Relaxed structures from a DFT study of a neutral O atom on N's site in clean GaN(10-10)

They can include metastable forms and reference structures, such as a clean host or a free molecule. Learned potentials proposed many of the starting structures, and made any amorphous part.

A slab (Ga80H16N79O, net moment 1 μB), relaxed in r2SCAN+rVV10 with the first 48 atoms held:
176
Lattice="12.7076 0 0 0 10.3482 0 0 0 27.5" pbc="T T F"
H 0 4.658 6
H 3.177 4.658 6
H 6.354 4.658 6
H 9.531 4.658 6
H 0 9.832 6
H 3.177 9.832 6
H 6.354 9.832 6
H 9.531 9.832 6
H 0 2.281 6.529
H 3.177 2.281 6.529
H 6.354 2.281 6.529
H 9.531 2.281 6.529
H 0 7.455 6.529
H 3.177 7.455 6.529
H 6.354 7.455 6.529
H 9.531 7.455 6.529
Ga 0 0 7.483
Ga 3.177 0 7.483
Ga 6.354 0 7.483
Ga 9.531 0 7.483
N 0 1.949 7.483
N 3.177 1.949 7.483
N 6.354 1.949 7.483
N 9.531 1.949 7.483
Ga 0 5.174 7.483
Ga 3.177 5.174 7.483
Ga 6.354 5.174 7.483
Ga 9.531 5.174 7.483
N 0 7.123 7.483
N 3.177 7.123 7.483
N 6.354 7.123 7.483
N 9.531 7.123 7.483
Ga 1.589 2.587 8.4
Ga 4.765 2.587 8.4
Ga 7.942 2.587 8.4
Ga 11.119 2.587 8.4
N 1.589 4.536 8.4
N 4.765 4.536 8.4
N 7.942 4.536 8.4
N 11.119 4.536 8.4
Ga 1.589 7.761 8.4
Ga 4.765 7.761 8.4
Ga 7.942 7.761 8.4
Ga 11.119 7.761 8.4
N 1.589 9.71 8.4
N 4.765 9.71 8.4
N 7.942 9.71 8.4
N 11.119 9.71 8.4
N 1.59 1.928 10.228
N 4.764 1.928 10.228
N 7.941 1.929 10.216
N 11.121 1.929 10.216
Ga 7.946 5.149 10.231
Ga 11.115 5.149 10.231
Ga 1.581 5.153 10.23
Ga 4.773 5.153 10.23
N 1.59 7.107 10.217
N 4.764 7.107 10.217
N 7.942 7.105 10.215
N 11.119 7.105 10.215
Ga 1.579 10.315 10.23
Ga 4.775 10.315 10.23
Ga 7.946 10.319 10.232
Ga 11.116 10.319 10.232
Ga 3.177 2.593 11.083
Ga 6.364 2.577 11.148
Ga 9.531 2.57 11.149
Ga 12.698 2.577 11.148
Ga 3.177 7.74 11.147
N 0 4.52 11.156
N 3.177 4.513 11.164
N 6.354 4.52 11.156
N 9.531 4.516 11.156
Ga 6.358 7.742 11.151
Ga 9.531 7.742 11.152
Ga 12.703 7.742 11.151
N -0.001 9.691 11.157
N 3.177 9.706 11.158
N 6.355 9.691 11.157
N 9.531 9.69 11.157
N 0.01 1.923 12.973
O 3.177 1.925 12.971
N 6.345 1.923 12.973
N 9.531 1.923 12.975
Ga 9.531 5.148 12.997
Ga 3.177 5.159 13
Ga 6.361 5.153 12.994
Ga 12.701 5.153 12.995
N 0.001 7.102 12.979
N 3.177 7.108 12.979
N 6.353 7.102 12.98
N 9.531 7.099 12.978
Ga 3.177 10.238 13.001
Ga 6.363 10.317 12.995
Ga 9.531 10.318 12.998
Ga 12.698 10.317 12.995
Ga 1.523 2.591 13.944
Ga 4.832 2.591 13.945
Ga 7.952 2.566 13.907
Ga 11.11 2.566 13.907
N 1.595 4.509 13.9
N 4.759 4.509 13.9
N 7.94 4.511 13.904
N 11.121 4.511 13.904
Ga 1.582 7.737 13.909
Ga 4.772 7.737 13.909
Ga 7.946 7.739 13.907
Ga 11.116 7.739 13.907
N 1.588 9.701 13.906
N 4.766 9.701 13.906
N 7.942 9.687 13.906
N 11.12 9.687 13.906
N 1.599 1.914 15.73
N 4.755 1.915 15.731
N 7.94 1.916 15.734
N 11.122 1.916 15.734
N 1.589 7.093 15.735
N 4.766 7.093 15.735
N 7.942 7.09 15.736
N 11.119 7.09 15.736
Ga 1.589 5.14 15.778
Ga 4.765 5.14 15.778
Ga 7.943 5.134 15.769
Ga 11.118 5.134 15.769
Ga 1.588 10.305 15.781
Ga 4.765 10.305 15.781
Ga 7.944 10.308 15.77
Ga 11.118 10.308 15.771
Ga 3.176 2.581 16.646
Ga 6.359 2.573 16.641
Ga 9.531 2.573 16.633
Ga 12.703 2.573 16.641
Ga 3.177 7.747 16.635
Ga 6.357 7.748 16.632
Ga 9.531 7.747 16.63
Ga 12.705 7.747 16.633
N 0.002 4.509 16.656
N 3.177 4.514 16.66
N 6.352 4.51 16.657
N 9.531 4.51 16.658
N 0 9.685 16.661
N 3.177 9.685 16.663
N 6.354 9.686 16.661
N 9.531 9.684 16.661
N 0.003 1.892 18.509
N 3.177 1.893 18.511
N 6.352 1.892 18.511
N 9.531 1.891 18.51
N 0 7.064 18.509
N 3.177 7.066 18.511
N 6.354 7.065 18.51
N 9.531 7.064 18.51
Ga 0 5.119 18.605
Ga 3.176 5.121 18.611
Ga 6.354 5.12 18.605
Ga 9.532 5.119 18.601
Ga 0 10.296 18.608
Ga 3.177 10.297 18.612
Ga 6.355 10.296 18.608
Ga 9.531 10.295 18.604
Ga 1.588 2.695 19.201
Ga 4.765 2.697 19.196
Ga 7.944 2.697 19.186
Ga 11.12 2.696 19.189
Ga 1.588 7.873 19.179
Ga 4.766 7.874 19.178
Ga 7.943 7.874 19.174
Ga 11.119 7.873 19.175
N 1.588 4.499 19.392
N 4.766 4.5 19.392
N 7.943 4.499 19.389
N 11.12 4.498 19.389
N 1.588 9.672 19.394
N 4.766 9.673 19.394
N 7.943 9.672 19.393
N 11.119 9.672 19.393

A slab (Ga80H16N79O, net moment 1 μB), relaxed in r2SCAN+rVV10 with the first 48 atoms held:
176
Lattice="12.7076 0 0 0 10.3482 0 0 0 27.5" pbc="T T F"
H 0 4.658 6
H 3.177 4.658 6
H 6.354 4.658 6
H 9.531 4.658 6
H 0 9.832 6
H 3.177 9.832 6
H 6.354 9.832 6
H 9.531 9.832 6
H 0 2.281 6.529
H 3.177 2.281 6.529
H 6.354 2.281 6.529
H 9.531 2.281 6.529
H 0 7.455 6.529
H 3.177 7.455 6.529
H 6.354 7.455 6.529
H 9.531 7.455 6.529
Ga 0 0 7.483
Ga 3.177 0 7.483
Ga 6.354 0 7.483
Ga 9.531 0 7.483
N 0 1.949 7.483
N 3.177 1.949 7.483
N 6.354 1.949 7.483
N 9.531 1.949 7.483
Ga 0 5.174 7.483
Ga 3.177 5.174 7.483
Ga 6.354 5.174 7.483
Ga 9.531 5.174 7.483
N 0 7.123 7.483
N 3.177 7.123 7.483
N 6.354 7.123 7.483
N 9.531 7.123 7.483
Ga 1.589 2.587 8.4
Ga 4.765 2.587 8.4
Ga 7.942 2.587 8.4
Ga 11.119 2.587 8.4
N 1.589 4.536 8.4
N 4.765 4.536 8.4
N 7.942 4.536 8.4
N 11.119 4.536 8.4
Ga 1.589 7.761 8.4
Ga 4.765 7.761 8.4
Ga 7.942 7.761 8.4
Ga 11.119 7.761 8.4
N 1.589 9.71 8.4
N 4.765 9.71 8.4
N 7.942 9.71 8.4
N 11.119 9.71 8.4
N 1.59 1.928 10.228
N 4.764 1.928 10.228
N 7.94 1.929 10.215
N 11.121 1.929 10.216
Ga 7.946 5.149 10.231
Ga 11.115 5.149 10.23
Ga 1.581 5.152 10.23
Ga 4.773 5.152 10.23
N 1.591 7.107 10.217
N 4.763 7.107 10.217
N 7.942 7.105 10.215
N 11.12 7.105 10.215
Ga 1.579 10.315 10.23
Ga 4.775 10.315 10.23
Ga 7.946 10.319 10.232
Ga 11.115 10.319 10.232
Ga 3.177 2.593 11.085
Ga 6.364 2.577 11.15
Ga 12.698 2.577 11.15
Ga 3.177 7.741 11.148
Ga 9.53 2.57 11.15
N 0 4.52 11.152
N 3.177 4.511 11.161
N 6.354 4.52 11.153
N 9.531 4.515 11.153
Ga 6.358 7.742 11.151
Ga 9.531 7.743 11.151
Ga 12.703 7.743 11.15
N -0.001 9.691 11.155
N 3.177 9.707 11.157
N 6.355 9.69 11.155
N 9.531 9.69 11.156
N 0.011 1.923 12.973
O 3.177 1.925 12.97
N 6.343 1.922 12.971
N 9.53 1.922 12.975
Ga 9.53 5.146 12.994
Ga 3.178 5.157 12.999
Ga 6.36 5.151 12.993
Ga 12.702 5.152 12.992
N 0.001 7.101 12.977
N 3.177 7.107 12.977
N 6.352 7.101 12.977
N 9.531 7.097 12.975
Ga 3.178 10.239 13.001
Ga 6.363 10.316 12.996
Ga 9.529 10.318 12.998
Ga 12.699 10.317 12.995
Ga 7.948 2.564 13.913
Ga 11.11 2.565 13.907
N 1.594 4.506 13.89
N 4.759 4.506 13.892
N 7.942 4.509 13.894
N 11.122 4.509 13.897
Ga 1.583 7.738 13.906
Ga 4.772 7.737 13.908
Ga 7.945 7.738 13.904
Ga 11.115 7.738 13.903
N 1.588 9.702 13.903
N 4.766 9.701 13.903
N 7.942 9.685 13.903
N 11.12 9.686 13.902
Ga 1.524 2.59 13.951
Ga 4.836 2.59 13.953
N 1.607 1.915 15.731
N 4.754 1.907 15.726
N 7.931 1.916 15.733
N 11.122 1.915 15.733
N 1.586 7.089 15.726
N 4.765 7.089 15.727
N 7.944 7.084 15.727
N 11.119 7.087 15.729
Ga 1.593 5.133 15.773
Ga 4.765 5.133 15.778
Ga 7.939 5.126 15.764
Ga 11.118 5.13 15.763
Ga 1.595 10.309 15.783
Ga 4.765 10.302 15.786
Ga 7.937 10.312 15.772
Ga 11.117 10.307 15.768
Ga 0.004 2.569 16.634
Ga 9.521 2.568 16.627
N 0.001 4.506 16.645
N 3.175 4.508 16.642
N 6.353 4.502 16.637
N 9.532 4.506 16.646
Ga 3.177 7.745 16.626
Ga 6.357 7.745 16.624
Ga 9.528 7.746 16.619
Ga 12.706 7.747 16.62
Ga 3.202 2.574 16.684
Ga 6.334 2.566 16.678
N 0 9.684 16.654
N 3.176 9.679 16.659
N 6.354 9.679 16.656
N 9.53 9.683 16.654
N 0.001 1.89 18.507
N 3.189 1.895 18.511
N 6.337 1.893 18.509
N 9.531 1.889 18.507
N 3.167 7.047 18.489
N 6.363 7.046 18.487
N -0.001 7.062 18.497
N 9.531 7.061 18.497
Ga 0.004 5.116 18.595
Ga 3.195 5.091 18.602
Ga 6.336 5.088 18.596
Ga 9.524 5.114 18.59
Ga 0.003 10.295 18.604
Ga 3.185 10.315 18.626
Ga 6.346 10.314 18.621
Ga 9.526 10.294 18.6
Ga 11.117 2.706 19.147
Ga 4.766 7.844 19.135
Ga 1.594 7.874 19.143
Ga 7.935 7.873 19.142
Ga 11.118 7.877 19.141
Ga 1.612 2.694 19.159
Ga 7.918 2.691 19.155
N 1.585 4.492 19.375
N 4.766 4.489 19.361
N 7.944 4.489 19.371
N 11.118 4.5 19.375
N 4.765 9.632 19.371
N 1.588 9.664 19.387
N 7.942 9.663 19.385
N 11.118 9.669 19.381
Ga 4.766 2.626 19.557
